Relaxed structures: Fm-3m CeO2(111) on F-43m GaAs(111)B

4 cells of CeO2(111) on 4 of GaAs(111)B, with [1-10] along [10-1]; the film is strained by +4.2% and +4.2% in the plane and −4.2% along its normal. The learned potential PET-MAD placed the film on the substrate, for up to three pairs of terminations. DFT then relaxed up to 6 Å on each side of the interface, with the rest of the substrate held and the rest of the film rigid, and the same atoms of each slab alone.

The interface (28 As, 24 Ce, 28 Ga and 48 O atoms), relaxed in r2SCAN+rVV10:
128
Lattice="7.9899 0 0 -3.9949 6.9194 0 0 0 51.84" pbc="T T F"
Ga 3.992 2.481 6.505
Ga -2.154 5.673 6.506
Ga 2.153 5.671 6.501
As -0.003 0.291 6.589
As -1.746 3.308 6.588
As 1.741 3.31 6.586
As 0 6.915 6.649
Ga 0.002 0.004 9.07
Ga -1.991 3.454 9.07
Ga 1.993 3.455 9.068
Ga 0.003 6.918 9.145
As 1.993 1.155 9.935
As 6.001 1.155 9.936
As 0.002 4.604 9.935
As 3.996 4.611 9.925
Ga 1.998 1.153 12.372
Ga 5.992 1.153 12.372
Ga 0 4.613 12.372
Ga 3.995 4.613 12.372
As 0 2.307 13.187
As 3.995 2.307 13.187
As -1.998 5.766 13.187
As 1.998 5.766 13.187
Ga 0 2.307 15.633
Ga 3.995 2.307 15.633
Ga -1.998 5.766 15.633
Ga 1.998 5.766 15.633
As 0 0 16.449
As 3.995 0 16.449
As -1.997 3.46 16.449
As 1.997 3.46 16.449
Ga 0 0 18.895
Ga 3.995 0 18.895
Ga -1.997 3.46 18.895
Ga 1.997 3.46 18.895
As 1.998 1.153 19.711
As 5.992 1.153 19.711
As 0 4.613 19.711
As 3.995 4.613 19.711
Ga 1.998 1.153 22.157
Ga 5.992 1.153 22.157
Ga 0 4.613 22.157
Ga 3.995 4.613 22.157
As 3.995 2.295 22.924
As -1.988 5.772 22.924
As 1.984 5.774 22.918
As -0.003 2.308 23.116
Ga 3.982 2.178 25.344
Ga -1.893 5.841 25.344
Ga 1.875 5.837 25.336
Ga -0.031 2.324 25.684
As 2.076 3.517 26.243
As 3.985 6.822 26.243
As 5.864 3.534 26.269
As 3.989 0.003 26.458
Ga 3.949 4.639 27.41
O 1.858 1.218 29.2
O 6.051 1.242 29.195
O -0.017 4.518 29.196
O 3.957 4.634 29.202
Ce 3.964 0.018 29.823
Ce -0.016 0.142 29.839
Ce -1.936 3.404 29.839
Ce 1.848 3.432 29.837
O -0.035 2.327 30.64
O 3.958 2.28 30.557
O -1.988 5.801 30.555
O 1.928 5.815 30.557
O 3.961 0.019 32.051
O 7.963 0.022 32.051
O 1.959 3.483 32.051
O 5.957 3.474 32.052
Ce 3.957 2.327 32.788
Ce -2.031 5.783 32.788
Ce 1.967 5.787 32.789
Ce -0.034 2.326 32.859
O 1.961 1.177 33.546
O 5.965 1.173 33.546
O -0.035 4.628 33.546
O 3.961 4.633 33.534
O -0.034 2.326 35.067
O 3.961 2.326 35.067
O -2.031 5.786 35.067
O 1.964 5.786 35.067
Ce 1.964 1.173 35.802
Ce 5.958 1.173 35.802
Ce -0.034 4.633 35.802
Ce 3.961 4.633 35.802
O 3.961 0.019 36.539
O 7.956 0.019 36.539
O 1.964 3.479 36.539
O 5.959 3.479 36.539
O 1.964 1.173 38.064
O 5.959 1.173 38.064
O -0.034 4.633 38.064
O 3.961 4.633 38.064
Ce 3.961 0.02 38.8
Ce 7.956 0.02 38.8
Ce 1.964 3.48 38.8
Ce 5.958 3.48 38.8
O -0.034 2.326 39.536
O 3.961 2.326 39.536
O -2.031 5.786 39.536
O 1.964 5.786 39.536
O 3.962 0.019 41.057
O 7.957 0.019 41.057
O 1.964 3.479 41.057
O 5.959 3.479 41.057
Ce -0.037 2.328 41.787
Ce 3.958 2.328 41.787
Ce -2.035 5.788 41.787
Ce 1.96 5.788 41.787
O 1.967 1.172 42.533
O 5.961 1.172 42.533
O -0.031 4.632 42.533
O 3.964 4.632 42.533
O -0.031 2.327 43.984
O 3.963 2.327 43.984
O -2.029 5.786 43.984
O 1.966 5.786 43.984
Ce 1.965 1.17 44.746
Ce 5.96 1.17 44.746
Ce -0.032 4.63 44.746
Ce 3.963 4.63 44.746
O 3.965 0.02 45.389
O 7.96 0.02 45.389
O 1.968 3.48 45.389
O 5.962 3.48 45.389

The strained slab of Fm-3m CeO2(111) alone (24 Ce and 48 O atoms), relaxed in r2SCAN+rVV10:
72
Lattice="7.9899 0 0 -3.9949 6.9194 0 0 0 30.24" pbc="T T F"
O 5.978 1.081 7.011
O 2.143 1.246 7.003
O -0.066 4.523 7.022
O 3.929 4.672 7.014
Ce 4.004 0.081 7.689
Ce 2.031 3.419 7.681
Ce -1.904 3.492 7.702
Ce 3.909 6.842 7.705
O 0.005 2.247 8.432
O -2.013 5.789 8.423
O 1.962 5.752 8.447
O 4.064 2.346 8.453
O 3.989 0.023 9.907
O 2.006 3.437 9.905
O -1.943 3.483 9.909
O 3.973 6.886 9.912
Ce 0.015 2.292 10.666
Ce 4.014 2.317 10.674
Ce -1.99 5.774 10.66
Ce 1.985 5.752 10.675
O 1.994 1.145 11.405
O 5.998 1.156 11.405
O 0.02 4.62 11.407
O 4.005 4.6 11.406
O 0.008 2.304 12.928
O 4.003 2.304 12.928
O -1.99 5.763 12.928
O 2.006 5.763 12.928
Ce 2.005 1.151 13.664
Ce 6 1.151 13.664
Ce 0.008 4.61 13.664
Ce 4.003 4.61 13.664
O -1.989 3.457 14.4
O 2.006 3.457 14.4
O -3.987 6.916 14.4
O 0.008 6.916 14.4
O 2.006 1.15 15.926
O 6 1.15 15.926
O 0.008 4.61 15.926
O 4.003 4.61 15.926
Ce -1.99 3.457 16.661
Ce 2.005 3.457 16.661
Ce -3.987 6.917 16.661
Ce 0.008 6.917 16.661
O 0.008 2.303 17.398
O 4.003 2.303 17.398
O -1.989 5.763 17.398
O 2.006 5.763 17.398
O -1.989 3.456 18.919
O 2.006 3.456 18.919
O -3.986 6.916 18.919
O 0.009 6.916 18.919
Ce 0.005 2.306 19.649
Ce 4 2.306 19.649
Ce -1.993 5.765 19.649
Ce 2.002 5.765 19.649
O 2.008 1.15 20.395
O 6.003 1.15 20.395
O 0.011 4.61 20.395
O 4.006 4.61 20.395
O 0.01 2.304 21.846
O 4.005 2.304 21.846
O -1.987 5.764 21.846
O 2.008 5.764 21.846
Ce 2.007 1.148 22.608
Ce 6.002 1.148 22.608
Ce 0.01 4.607 22.608
Ce 4.005 4.607 22.608
O -1.986 3.458 23.25
O 2.009 3.458 23.25
O -3.983 6.917 23.25
O 0.012 6.917 23.25

The interface (28 As, 24 Ce, 28 Ga and 48 O atoms), relaxed in r2SCAN+rVV10:
128
Lattice="7.9899 0 0 -3.9949 6.9194 0 0 0 53.76" pbc="T T F"
As -2.003 5.761 6.713
Ga -2.003 3.704 8.271
Ga -3.782 6.794 8.28
Ga -0.223 6.79 8.282
As 5.984 1.148 8.8
Ga 1.994 3.463 9.155
As 1.994 1.129 9.42
As -0.03 4.619 9.42
As 4.017 4.624 9.423
Ga 5.992 1.155 11.517
Ga 1.997 1.166 11.841
Ga 0.011 4.606 11.841
Ga 3.985 4.607 11.845
As 0 2.307 12.575
As 3.995 2.307 12.575
As -1.998 5.766 12.575
As 1.998 5.766 12.575
Ga 0 2.307 15.022
Ga 3.995 2.307 15.022
Ga -1.998 5.766 15.022
Ga 1.998 5.766 15.022
As 0 0 15.837
As 3.995 0 15.837
As -1.997 3.46 15.837
As 1.997 3.46 15.837
Ga 0 0 18.284
Ga 3.995 0 18.284
Ga -1.997 3.46 18.284
Ga 1.997 3.46 18.284
As 1.998 1.153 19.099
As 5.992 1.153 19.099
As 0 4.613 19.099
As 3.995 4.613 19.099
Ga 1.998 1.153 21.546
Ga 5.992 1.153 21.546
Ga 0 4.613 21.546
Ga 3.995 4.613 21.546
As 0 2.307 22.361
As 3.995 2.307 22.361
As -1.998 5.766 22.361
As 1.998 5.766 22.361
Ga -0.009 2.342 24.803
Ga -1.979 5.757 24.797
Ga 1.962 5.758 24.803
Ga 3.972 2.32 24.87
As 7.983 0.005 25.567
As -1.992 3.476 25.684
As 1.962 3.481 25.703
As -0.01 6.908 25.686
Ga 7.972 0.013 28.003
Ga -1.491 3.797 28.139
Ga -0.038 6.308 28.14
Ga 1.543 3.726 28.201
As 2.067 1.173 28.663
As 5.89 1.211 28.676
As 4.013 4.548 28.662
O 1.995 1.141 30.505
O 5.994 1.154 30.502
O 4.005 4.622 30.504
O -0.011 4.619 30.92
Ce 0.002 2.395 31.414
Ce -1.944 5.735 31.425
Ce 1.921 5.719 31.413
Ce 3.99 2.31 31.471
O 7.985 0.004 32.088
O 3.992 0.096 32.088
O 2.069 3.419 32.081
O 5.908 3.414 32.089
O -0.005 2.348 33.581
O 1.959 5.75 33.58
O -1.976 5.753 33.589
O 3.985 2.312 33.654
Ce 3.988 0.007 34.418
Ce 7.981 0.005 34.378
Ce 1.992 3.463 34.42
Ce 5.983 3.462 34.418
O 1.976 1.151 35.102
O 5.997 1.15 35.1
O -0.008 4.617 35.127
O 3.986 4.632 35.102
O 3.987 0.005 36.657
O 7.982 0.005 36.657
O 1.989 3.464 36.657
O 5.984 3.464 36.657
Ce 1.989 1.158 37.392
Ce 5.984 1.158 37.392
Ce -0.008 4.618 37.392
Ce 3.987 4.618 37.392
O -0.008 2.311 38.129
O 3.987 2.311 38.129
O -2.006 5.771 38.129
O 1.989 5.771 38.129
O 1.989 1.158 39.654
O 5.984 1.158 39.654
O -0.008 4.618 39.654
O 3.987 4.618 39.654
Ce -0.009 2.311 40.389
Ce 3.987 2.311 40.389
Ce -2.006 5.771 40.389
Ce 1.989 5.771 40.389
O 3.987 0.005 41.126
O 7.982 0.005 41.126
O 1.989 3.464 41.126
O 5.984 3.464 41.126
O -0.007 2.312 42.647
O 3.988 2.312 42.647
O -2.005 5.771 42.647
O 1.99 5.771 42.647
Ce 3.983 0.003 43.377
Ce 7.978 0.003 43.377
Ce 1.986 3.463 43.377
Ce 5.981 3.463 43.377
O 1.991 1.16 44.123
O 5.986 1.16 44.123
O -0.006 4.62 44.123
O 3.989 4.62 44.123
O 3.987 0.007 45.574
O 7.982 0.007 45.574
O 1.99 3.467 45.574
O 5.985 3.467 45.574
Ce 1.992 1.158 46.336
Ce 5.988 1.158 46.336
Ce -0.005 4.618 46.336
Ce 3.99 4.618 46.336
O -0.007 2.315 46.978
O 3.988 2.315 46.978
O -2.004 5.775 46.978
O 1.991 5.775 46.978
